Relaxed structures from a DFT study of these cases:
- an O vacancy with added H near the interface of amorphous HfO2 on amorphous InGaZnO4
- an O vacancy near the interface of amorphous HfO2 on amorphous InGaZnO4

They can include metastable forms and reference structures, such as a clean host or a free molecule. Learned potentials proposed many of the starting structures, and made any amorphous part.

A periodic cell (Ga20HHf40In20O159Zn20, charge -1), relaxed in r2SCAN:
260
Lattice="11 0 0 0 11 0 0 0 26.3517" pbc="T T T"
O 7.868 1.08 0.044
O 6.051 8.422 0.079
In 1.72 9.356 0.21
O 4.352 5.742 0.443
O 5.189 0.108 0.455
Ga 0.84 4.373 0.717
O 3.429 8.309 0.674
In 9.525 2.181 0.912
O 10.359 5.629 0.883
Zn 5.258 2.044 1
O 0.212 8.001 1.105
O 7.61 9.805 1.524
Zn 6.988 7.533 1.571
O 7.177 5.453 1.676
In 4.851 9.598 1.819
O 0.759 10.322 1.836
In 1.887 1.073 1.921
In 9.695 9.617 1.851
O 0.743 2.867 1.974
O 1.835 5.398 1.968
Zn 7.285 0.621 2.084
O 3.673 2.175 2.182
Ga 8.981 5.531 2.246
In 3.632 6.637 2.222
O 8.801 7.488 2.264
O 6.648 2.44 2.361
Ga 0.643 6.799 2.45
O 9.286 0.838 2.62
O 9.218 3.676 2.653
Zn 2.957 3.811 2.832
O 5.37 7.775 2.76
O 3.218 10.479 2.822
Zn 6.219 4.226 2.899
O 1.982 7.845 3.114
O 4.526 4.895 3.432
O 5.853 10.882 3.393
O 10.463 5.95 3.622
Ga 1.637 9.635 3.561
Zn 4.251 0.977 3.716
In 0.112 3.868 3.8
Zn 8.171 2.463 3.907
O 10.358 9.308 3.903
O 1.249 0.64 4.084
O 7.684 5.979 4.446
O 2.021 3.999 4.524
In 9.145 7.619 4.49
In 10.224 0.377 4.601
In 5.805 7.208 4.726
Ga 6.854 10.383 4.824
O 3.685 6.836 4.907
O 7.321 8.657 4.928
O 6.763 3.266 5.061
O 8.196 0.672 5.197
O 10.183 2.614 5.154
O 3.787 1.747 5.408
O 2.128 9.449 5.403
In 3.679 4.814 5.49
Ga 7.285 4.837 5.844
In 2.08 0.608 6.075
Zn 5.472 2.126 6.145
Ga 3.054 8.028 6.117
O 6.024 0.072 6.326
O 5.686 5.668 6.286
O 9.97 7.508 6.413
O 0.039 10.725 6.484
O 4.818 8.498 6.651
Zn 0.422 8.791 6.744
Ga 10.632 3.03 6.913
Ga 7.799 0.88 7.096
O 0.162 4.757 7.172
O 8.403 4.877 7.292
O 1.855 7.447 7.37
O 3.27 4.428 7.47
Ga 9.841 6.047 7.481
Ga 4.973 10.121 7.52
O 1.024 1.915 7.571
O 9.228 2.102 7.733
Zn 5.738 7.066 7.688
O 3.215 10.711 7.689
O 6.538 2.131 7.775
Zn 1.75 5.597 8.024
O 8.589 10.473 7.973
In 10.454 0.379 8.435
O 7.305 7.411 8.722
In 7.809 3.484 8.889
O 0.651 9.524 8.877
Zn 2.162 2.299 9.028
Ga 4.255 4.545 9.077
O 4.508 6.523 9.068
O 5.843 10.392 9.075
O 10.45 6.533 9.193
Ga 2.436 10.034 9.234
Zn 5.628 1.396 9.518
O 4.003 2.67 9.508
O 6.091 4.541 9.538
In 7.76 9.282 9.499
O 9.522 3.941 9.98
O 2.496 5.356 9.961
Ga 0.057 8.135 9.982
O 3.654 8.957 10.064
O 2.149 0.521 10.234
In 6.377 6.445 10.41
Ga 3.276 7.101 10.409
O 10.172 0.903 10.459
O 7.262 2.211 10.504
Ga 9.706 5.648 10.689
O 9.467 8.547 10.746
O 1.43 2.887 10.804
O 1.523 7.703 11.005
O 6.339 8.596 11.107
Ga 4.859 9.819 11.225
In 8.044 0.374 11.347
O 5.029 0.645 11.289
Zn 0.665 0.191 11.5
In 3.38 1.873 11.534
In 10.433 2.833 11.472
O 8.1 5.904 11.483
Ga 1.857 4.532 11.57
O 4.613 6.616 11.723
O 0.066 5.096 11.832
H 6.736 8.31 11.993
Zn 6.75 3.056 12.099
O 3.573 3.934 12.08
O 1.18 9.934 12.775
Ga 4.475 5.249 12.901
Ga 1.305 8.114 12.905
In 9.101 8.747 12.921
O 10.791 1.504 13.048
O 4.349 9.408 12.962
O 7.411 1.462 13.09
O 6.182 4.429 13.223
O 10.635 7.322 13.264
O 2.736 1.194 13.366
O 2.221 6.537 13.437
O 7.293 7.72 13.363
Zn 7.859 5.773 13.5
O 1.315 3.863 13.557
Zn 5.636 8.409 13.933
Zn 10.267 10.727 13.886
O 9.431 4.61 13.992
Zn 2.96 10.317 13.971
Hf 0.257 5.561 14.087
Hf 1.321 2.106 14.425
O 4.334 5.523 14.735
O 1.819 8.621 14.88
Hf 7.084 1.128 14.982
O 5.371 2.33 15.3
O 8.664 0.002 15.421
Hf 3.034 7.071 15.389
O 0.421 0.256 15.468
Hf 5.721 4.305 15.47
O 7.369 5.338 15.569
O 4.787 8.135 15.594
O 5.78 10.802 15.824
O 2.665 2.506 15.946
O 8.2 2.543 15.851
O 10.931 2.812 15.884
O 1.711 5.565 15.916
O 10.285 6.073 15.88
O 3.043 10.725 15.96
Hf 9.162 4.389 16.11
Hf 9.801 1.203 16.54
Hf 4.25 1.187 16.627
Hf 1.27 9.729 16.646
O 7.508 7.883 16.936
Hf 5.929 9.134 17.076
O 10.754 8.286 17.171
O 2.388 7.817 17.257
O 5.402 4.484 17.403
Hf 0.58 6.441 17.447
Hf 1.648 3.369 17.504
O 10.818 4.373 17.661
O 10.18 10.643 17.801
O 8.275 4.715 17.944
O 5.769 1.577 18.031
Hf 8.973 8.758 18.139
Hf 6.746 6.167 18.204
O 5.129 7.585 18.17
O 9.203 1.99 18.328
O 3.37 2.331 18.328
O 7.425 10.123 18.336
O 2.046 10.318 18.37
O 4.762 10.166 18.508
O 2.064 5.141 18.612
O 0.885 1.995 18.707
Hf 3.439 8.57 19.062
Hf 5.157 3.306 19.158
Hf 9.732 3.788 19.271
O 10.551 6.205 19.329
O 8.109 7.242 19.286
Hf 6.216 0.342 19.697
Hf 9.774 0.467 19.668
Hf 2.487 0.868 19.727
O 5.8 5.361 19.778
O 1.603 7.817 19.763
O 9.946 9.146 19.938
O 6.767 2.564 20.181
O 4.493 1.324 20.407
Hf 1.331 5.798 20.385
O 8.57 4.798 20.533
O 8.079 0.124 20.711
O 0.526 0.25 20.693
O 0.316 4.103 20.745
O 4.185 7.674 20.732
O 2.909 9.981 20.651
O 9.648 2.232 20.787
O 4.112 3.887 20.804
Hf 9.225 6.672 20.95
Hf 0.744 9.168 21.084
O 2.22 2.088 21.395
O 5.944 9.992 21.45
Hf 4.633 5.776 21.602
Hf 7.471 3.602 21.757
O 0.1 7.09 21.785
Hf 0.332 2.327 21.895
O 7.899 7.87 21.872
O 2.494 5.959 22.004
Hf 4.079 2.384 22.323
O 6.472 5.263 22.318
Hf 4.142 9.263 22.278
Hf 7.861 9.828 22.331
O 10.053 9.618 22.547
O 2.049 8.725 22.638
O 3.974 0.271 22.85
O 6.12 2.463 22.888
O 8.911 5.667 22.873
O 5.07 7.445 23.124
O 4.12 4.337 23.221
O 8.68 2.948 23.253
O 0.571 0.875 23.463
O 0.377 3.464 23.548
Hf 1.491 6.994 23.464
Hf 7.213 6.786 23.582
O 8.485 0.19 23.95
O 7.247 8.838 24.084
O 3.234 2.173 24.306
Hf 9.654 4.461 24.366
Hf 10.351 10.47 24.363
O 3.928 9.313 24.53
O 6.093 0.351 24.557
Hf 7.292 2.027 24.572
O 0.05 6.064 24.614
O 2.914 6.374 24.714
Hf 4.099 0.292 24.87
O 5.858 5.874 24.894
O 0.567 8.674 24.881
Hf 1.172 2.094 25.018
Hf 3.971 4.377 25.184
O 8.446 6.405 25.271
Hf 4.542 7.448 25.33
O 8.202 3.643 25.612
O 5.541 3.096 25.736
Hf 7.231 10.063 25.78
O 10.768 0.827 25.925
O 10.704 3.364 25.933
Hf 10.118 7.324 25.879
O 9.266 9.306 25.893
O 2.225 3.728 26.01
O 2.362 0.435 26.112
Zn 6.811 4.857 26.243

A periodic cell (Ga20HHf40In20O159Zn20, charge -1), relaxed in r2SCAN:
260
Lattice="11 0 0 0 11 0 0 0 26.3517" pbc="T T T"
O 7.871 1.061 0.041
O 6.053 8.398 0.083
In 1.726 9.316 0.226
O 5.175 0.089 0.444
O 4.363 5.708 0.419
Ga 0.846 4.348 0.707
O 3.444 8.274 0.657
O 10.34 5.582 0.843
In 9.536 2.165 0.909
Zn 5.251 2.028 1.006
O 0.235 7.947 1.107
O 7.605 9.8 1.52
Zn 6.984 7.517 1.583
O 7.176 5.443 1.689
In 4.851 9.586 1.824
O 0.754 10.297 1.825
In 1.88 1.057 1.911
In 9.694 9.592 1.852
O 0.724 2.843 1.953
O 1.833 5.379 1.962
Zn 7.286 0.616 2.098
O 3.66 2.173 2.177
Ga 8.992 5.525 2.227
In 3.647 6.612 2.199
O 8.802 7.484 2.254
O 6.637 2.436 2.355
Ga 0.676 6.793 2.486
O 9.285 0.82 2.609
O 9.221 3.668 2.631
O 5.368 7.767 2.763
O 3.208 10.467 2.814
Zn 2.977 3.797 2.891
Zn 6.217 4.221 2.946
O 2.014 7.841 3.135
O 4.518 4.934 3.444
O 5.844 10.875 3.4
O 10.458 5.951 3.614
Ga 1.627 9.633 3.573
Zn 4.234 0.963 3.714
In 0.113 3.861 3.778
Zn 8.174 2.489 3.895
O 10.368 9.302 3.906
O 1.232 0.645 4.067
O 7.683 6.005 4.487
In 9.136 7.631 4.497
In 10.205 0.387 4.586
O 2.006 4.02 4.557
In 5.807 7.203 4.732
Ga 6.835 10.406 4.851
O 6.77 3.321 5.028
O 3.698 6.867 4.994
O 7.307 8.679 4.975
O 8.178 0.711 5.197
O 10.166 2.651 5.159
O 3.757 1.754 5.392
O 2.1 9.483 5.431
In 3.665 4.831 5.545
Ga 7.293 4.859 5.888
In 2.036 0.66 6.075
Zn 5.435 2.224 6.089
Ga 3.044 8.08 6.163
O 5.677 5.663 6.337
O 6.02 0.134 6.354
O 9.946 7.58 6.444
O 10.981 10.784 6.492
Zn 0.416 8.862 6.745
O 4.781 8.571 6.763
Ga 10.617 3.104 6.901
Ga 7.775 1.008 7.067
O 0.14 4.818 7.28
O 8.376 4.944 7.376
O 1.851 7.545 7.447
Ga 9.823 6.118 7.504
Ga 4.913 10.241 7.527
O 0.982 1.973 7.587
O 3.235 4.557 7.568
O 6.495 2.262 7.735
Zn 5.625 7.062 7.7
O 3.18 10.836 7.736
O 9.212 2.188 7.75
Zn 1.729 5.714 8.089
O 8.522 10.642 8.067
In 10.449 0.467 8.462
O 7.218 7.355 8.77
In 7.81 3.482 8.94
O 0.69 9.654 8.867
Zn 2.079 2.433 9.034
O 5.762 10.546 9.123
Ga 4.213 4.603 9.177
O 4.577 6.554 9.238
O 10.453 6.683 9.227
In 7.635 9.265 9.267
Ga 2.474 10.102 9.288
Zn 5.575 1.57 9.45
O 3.914 2.743 9.521
O 6.059 4.442 9.783
Ga 0.05 8.323 9.979
O 2.505 5.524 10.096
O 3.769 9.083 10.134
O 9.396 4.001 10.169
O 2.12 0.577 10.305
O 7.345 1.995 10.434
O 10.099 0.964 10.532
In 6.425 6.375 10.469
Ga 3.309 7.261 10.512
O 9.422 8.953 10.558
Ga 9.777 5.708 10.657
O 1.36 2.998 10.843
O 1.52 7.929 11.051
Ga 5.084 10.144 11.15
O 6.924 9.61 11.284
In 8.259 0.344 11.419
O 5.075 1.018 11.39
In 3.26 1.958 11.549
O 8.273 6.332 11.506
Zn 0.689 0.305 11.572
Ga 1.846 4.644 11.648
In 10.379 2.946 11.666
O 0.062 5.215 11.872
O 4.759 6.788 11.885
Zn 6.432 2.655 12.042
O 3.558 3.997 12.109
In 8.741 8.282 12.49
O 0.412 9.847 12.682
O 4.47 9.586 12.82
Ga 4.627 5.216 12.854
Ga 1.136 8.194 12.946
H 8.867 10.122 12.958
O 7.413 1.293 13.101
O 10.734 1.521 13.13
O 6.227 4.266 13.141
O 2.59 1.008 13.292
O 2.083 6.56 13.386
O 10.472 7.375 13.351
O 1.261 3.853 13.548
Zn 5.565 8.21 13.481
Zn 7.825 5.598 13.586
O 7.261 7.475 13.663
O 9.426 4.497 13.973
Zn 10.248 10.686 13.954
Hf 0.189 5.576 14.091
Zn 3.26 10.305 14.1
Hf 1.339 2.086 14.431
O 4.314 5.487 14.676
O 1.905 8.751 14.703
Hf 7.193 1.011 15.004
O 5.471 2.249 15.249
Hf 2.985 7.052 15.257
O 4.729 8.124 15.301
O 8.837 10.88 15.367
O 0.557 0.243 15.473
Hf 5.654 4.232 15.465
O 7.336 5.181 15.605
O 1.654 5.578 15.834
O 8.319 2.399 15.868
O 2.754 2.518 15.888
O 0.013 2.755 15.919
O 10.214 6.011 15.889
O 5.88 10.754 15.859
O 3.193 10.677 16.018
Hf 9.169 4.285 16.145
Hf 9.933 1.125 16.569
Hf 4.332 1.198 16.628
Hf 1.302 9.709 16.686
Hf 5.78 8.938 16.824
O 7.482 7.991 16.937
O 2.375 7.823 17.127
O 10.773 8.249 17.12
O 5.373 4.339 17.39
Hf 0.574 6.4 17.423
Hf 1.694 3.34 17.483
O 10.839 4.327 17.644
O 10.435 10.594 17.809
O 8.275 4.639 17.94
O 5.791 1.468 18.046
O 5.034 7.372 17.955
Hf 9.016 8.743 18.139
Hf 6.734 6.085 18.206
O 9.289 1.946 18.313
O 3.411 2.281 18.298
O 2.207 10.28 18.338
O 5.027 9.912 18.534
O 7.901 10.379 18.532
O 2.073 5.132 18.558
O 0.966 1.976 18.675
Hf 3.485 8.49 19.036
Hf 5.182 3.21 19.176
O 8.091 7.197 19.23
Hf 9.775 3.754 19.286
O 10.555 6.149 19.3
Hf 6.267 0.239 19.744
Hf 9.645 0.397 19.651
Hf 2.495 0.833 19.721
O 1.62 7.778 19.696
O 5.817 5.292 19.751
O 9.95 8.993 19.958
O 6.807 2.504 20.17
O 4.517 1.263 20.381
Hf 1.344 5.765 20.367
O 8.585 4.765 20.513
O 0.493 0.173 20.618
O 2.946 9.924 20.62
O 0.361 4.044 20.71
O 4.22 7.594 20.671
O 9.649 2.192 20.768
O 4.123 3.825 20.795
O 8.066 0.158 20.904
Hf 9.234 6.657 20.922
Hf 0.75 9.124 21.061
O 2.228 2.015 21.395
O 5.953 9.91 21.44
Hf 4.644 5.715 21.609
O 0.125 7.026 21.748
Hf 7.514 3.537 21.752
Hf 0.334 2.256 21.884
O 7.902 7.82 21.862
O 2.51 5.921 21.979
Hf 4.096 2.33 22.326
O 6.489 5.196 22.297
Hf 4.153 9.218 22.265
Hf 7.877 9.772 22.392
O 2.055 8.679 22.606
O 10.062 9.555 22.553
O 3.996 0.221 22.834
O 8.932 5.611 22.84
O 6.132 2.422 22.87
O 5.069 7.381 23.087
O 4.127 4.292 23.211
O 8.693 2.887 23.267
O 0.579 0.821 23.44
O 0.386 3.413 23.515
Hf 1.505 6.953 23.457
Hf 7.232 6.72 23.563
O 8.498 0.105 23.998
O 7.232 8.764 24.104
O 3.244 2.121 24.289
Hf 9.661 4.428 24.366
Hf 10.377 10.415 24.376
O 6.103 0.309 24.547
O 3.947 9.265 24.498
Hf 7.284 2.002 24.589
O 0.067 6.024 24.595
O 2.933 6.34 24.692
Hf 4.105 0.243 24.868
O 5.878 5.837 24.881
O 0.59 8.625 24.878
Hf 1.178 2.056 24.999
Hf 3.978 4.345 25.18
O 8.474 6.354 25.234
Hf 4.569 7.416 25.319
O 8.198 3.625 25.607
O 5.547 3.057 25.717
Hf 7.248 10.033 25.785
O 10.776 0.793 25.905
O 10.716 3.328 25.906
Hf 10.136 7.277 25.879
O 9.281 9.253 25.902
O 2.228 3.697 25.988
O 2.364 0.393 26.091
Zn 6.814 4.832 26.262

A periodic cell (Ga20HHf40In20O159Zn20, charge +3), relaxed in r2SCAN:
260
Lattice="11 0 0 0 11 0 0 0 26.3517" pbc="T T T"
O 7.943 1.073 0.044
O 6.115 8.39 0.072
In 1.766 9.33 0.249
O 5.24 0.073 0.462
O 4.41 5.694 0.455
Ga 0.863 4.346 0.718
O 3.493 8.286 0.677
O 10.345 5.559 0.793
Zn 5.303 2.01 1.03
In 9.605 2.125 0.958
O 0.269 7.942 1.134
O 7.641 9.801 1.528
Zn 7.031 7.508 1.574
O 7.208 5.429 1.721
In 1.932 1.065 1.942
In 4.927 9.592 1.862
In 9.736 9.585 1.881
O 0.818 10.287 1.873
O 0.756 2.845 1.978
O 1.863 5.392 1.967
Zn 7.336 0.597 2.158
O 3.707 2.192 2.202
Ga 9.04 5.501 2.204
In 3.684 6.629 2.204
O 8.835 7.466 2.274
O 6.656 2.406 2.436
Ga 0.726 6.809 2.525
O 9.342 0.771 2.627
O 9.25 3.648 2.657
O 5.421 7.753 2.761
O 3.284 10.499 2.821
Zn 3.014 3.821 2.882
Zn 6.252 4.212 2.974
O 2.068 7.845 3.179
O 4.563 4.944 3.508
O 5.9 10.86 3.478
O 10.492 5.931 3.604
Ga 1.737 9.655 3.588
Zn 4.316 0.998 3.729
In 0.142 3.854 3.807
O 10.386 9.281 3.943
Zn 8.198 2.497 3.96
O 1.283 0.65 4.095
In 9.159 7.613 4.503
In 10.245 0.358 4.597
O 2.047 4.044 4.553
O 7.716 5.981 4.555
In 5.886 7.172 4.718
Ga 6.869 10.396 4.949
O 3.811 6.937 5.016
O 7.334 8.663 5.015
O 10.153 2.61 5.148
O 6.794 3.332 5.113
O 8.204 0.734 5.226
O 3.823 1.79 5.419
O 2.274 9.545 5.435
In 3.655 4.918 5.541
Ga 7.3 4.868 5.977
In 2.143 0.639 6.087
Zn 5.506 2.192 6.131
Ga 3.186 8.149 6.2
O 9.992 7.518 6.434
O 6.055 0.152 6.454
O 5.722 5.724 6.452
O 0.097 10.733 6.468
Zn 0.474 8.8 6.676
Ga 10.615 3.011 6.885
O 4.862 8.636 6.895
Ga 7.816 0.993 7.123
O 0.203 4.718 7.101
O 1.894 7.506 7.304
O 8.421 4.941 7.443
O 1.026 1.934 7.533
Ga 9.936 6.03 7.454
O 3.21 4.538 7.558
Ga 5.017 10.265 7.713
O 6.563 2.285 7.807
Zn 5.858 7.195 7.763
O 8.585 10.47 7.784
O 9.275 2.15 7.889
O 3.295 10.941 7.867
Zn 1.675 5.759 8.049
In 10.516 0.336 8.4
Zn 2.174 2.879 8.659
O 0.796 9.502 8.791
In 7.856 3.536 9.043
O 7.287 7.585 9.007
Ga 4.286 4.774 9.121
O 10.792 6.435 9.11
O 4.662 6.706 9.233
O 5.94 10.619 9.288
Ga 2.47 10.206 9.364
Zn 5.514 1.706 9.452
O 3.872 2.908 9.523
In 8.011 9.464 9.467
O 6.085 4.573 9.717
O 2.585 5.704 9.943
Ga 0.318 8.105 9.856
O 3.827 9.233 10.196
O 1.707 0.553 10.312
O 9.658 10.902 10.257
O 7.266 2.123 10.549
O 9.142 4.35 10.464
O 1.156 3.209 10.588
In 6.408 6.469 10.555
Ga 3.438 7.391 10.57
O 9.613 8.047 10.59
Ga 9.65 6.102 10.751
O 1.654 8.001 11.143
Ga 5.256 10.271 11.131
O 4.761 1.109 11.305
Ga 1.78 4.818 11.316
In 2.846 2.012 11.393
O 7.285 9.79 11.47
Zn 0.322 0.142 11.609
In 8.347 0.733 11.678
O 0.121 5.492 11.847
O 8.028 6.491 11.908
O 4.714 6.732 11.919
Zn 6.012 2.535 12.033
In 10.342 3.403 11.955
O 3.267 4.029 12.124
O 10.133 1.469 12.568
In 8.997 8.565 12.558
O 10.848 9.638 12.638
O 4.701 9.72 12.822
Ga 4.396 5.187 12.92
Ga 1.006 8.203 12.978
O 2.094 0.941 13.096
O 5.983 4.131 13.11
O 6.919 1.163 13.161
Zn 7.708 5.116 13.252
O 2.101 6.511 13.388
O 0.902 3.614 13.574
O 10.421 7.303 13.584
O 9.433 4.441 13.784
Zn 3.213 10.442 13.755
Zn 5.866 8.731 13.893
Hf 0.303 5.547 14.099
O 7.767 8.623 14.238
Hf 0.977 1.86 14.543
O 1.965 8.769 14.538
O 4.285 5.385 14.769
Hf 6.558 1.126 15.043
H 8.131 9.94 14.989
Hf 3.083 7.077 15.2
O 7.345 5.372 15.262
Zn 8.491 7.12 15.314
O 4.888 8.038 15.403
O 4.885 2.199 15.472
O 10.197 2.468 15.502
Hf 5.709 4.104 15.528
O 8.209 10.851 15.468
O 0.197 0.118 15.597
O 2.93 10.822 15.609
O 7.488 2.768 15.681
O 1.588 5.74 15.775
O 10.046 5.994 15.836
O 5.547 10.626 15.889
O 2.075 2.474 16.035
Hf 9.059 4.139 15.979
Hf 9.576 0.866 16.516
Hf 1.412 9.723 16.471
O 7.636 7.755 16.936
Hf 4.054 0.753 17.004
Hf 5.946 8.958 17.038
O 2.434 7.911 17.061
O 10.733 8.288 17.108
O 10.868 4.204 17.382
O 5.485 4.375 17.436
Hf 0.54 6.437 17.387
Hf 1.694 3.334 17.762
O 8.287 4.696 17.777
O 9.977 10.565 18.01
O 2.204 10.759 18.014
O 5.784 1.412 18.052
O 5.156 7.435 18.102
O 9.218 2.056 18.162
Hf 6.739 6.019 18.346
Hf 8.99 8.694 18.313
O 4.651 10.037 18.307
O 3.37 2.268 18.396
O 7.301 9.922 18.364
O 2.066 5.225 18.527
O 0.773 2.055 18.974
Hf 3.485 8.421 19.066
Hf 5.204 3.164 19.213
Hf 9.774 3.896 19.166
O 10.517 6.037 19.183
O 7.998 7.194 19.354
O 1.584 7.788 19.607
Hf 9.859 0.736 19.67
Hf 6.317 0.272 19.754
O 5.762 5.222 19.827
Hf 2.467 0.824 19.87
O 9.973 8.642 20.056
O 6.824 2.442 20.204
O 4.516 1.222 20.41
O 8.483 4.813 20.359
Hf 1.378 5.827 20.387
O 2.92 9.893 20.503
O 8.242 0.035 20.631
O 0.527 0.095 20.624
O 0.356 4.155 20.692
O 4.218 7.572 20.686
O 9.588 2.418 20.797
O 4.12 3.763 20.823
Hf 9.255 6.648 20.933
Hf 0.707 9.072 21.12
O 6.022 9.945 21.409
O 2.21 2.043 21.493
Hf 4.674 5.654 21.661
Hf 7.651 3.553 21.773
O 0.183 6.977 21.751
O 7.973 7.811 21.915
Hf 0.336 2.472 21.977
O 2.545 5.889 21.988
O 6.533 5.183 22.32
Hf 4.19 9.191 22.285
Hf 4.161 2.316 22.366
Hf 7.939 9.771 22.364
O 2.116 8.651 22.573
O 10.129 9.547 22.552
O 4.018 0.189 22.832
O 8.957 5.497 22.77
O 6.226 2.443 22.862
O 5.111 7.387 23.082
O 4.178 4.27 23.238
O 8.818 2.873 23.308
O 0.527 0.927 23.443
Hf 1.566 6.931 23.488
O 0.505 3.556 23.571
Hf 7.254 6.716 23.57
O 8.537 0.12 23.945
O 7.262 8.806 24.069
O 3.298 2.103 24.312
Hf 9.68 4.482 24.436
Hf 10.404 10.449 24.391
O 3.991 9.25 24.491
O 6.139 0.348 24.566
Hf 7.351 2.024 24.604
O 0.107 6.063 24.602
O 2.985 6.319 24.712
Hf 4.153 0.229 24.887
O 5.911 5.853 24.904
O 0.646 8.653 24.886
Hf 1.234 2.041 25.034
Hf 4.001 4.338 25.214
O 8.549 6.377 25.166
Hf 4.612 7.42 25.349
O 8.186 3.679 25.599
O 5.571 3.069 25.764
Hf 7.279 10.047 25.789
O 10.86 0.746 25.944
O 10.732 3.281 25.918
Hf 10.184 7.319 25.881
O 9.314 9.273 25.895
O 2.254 3.69 26.018
O 2.424 0.401 26.117
Zn 6.769 4.806 26.311
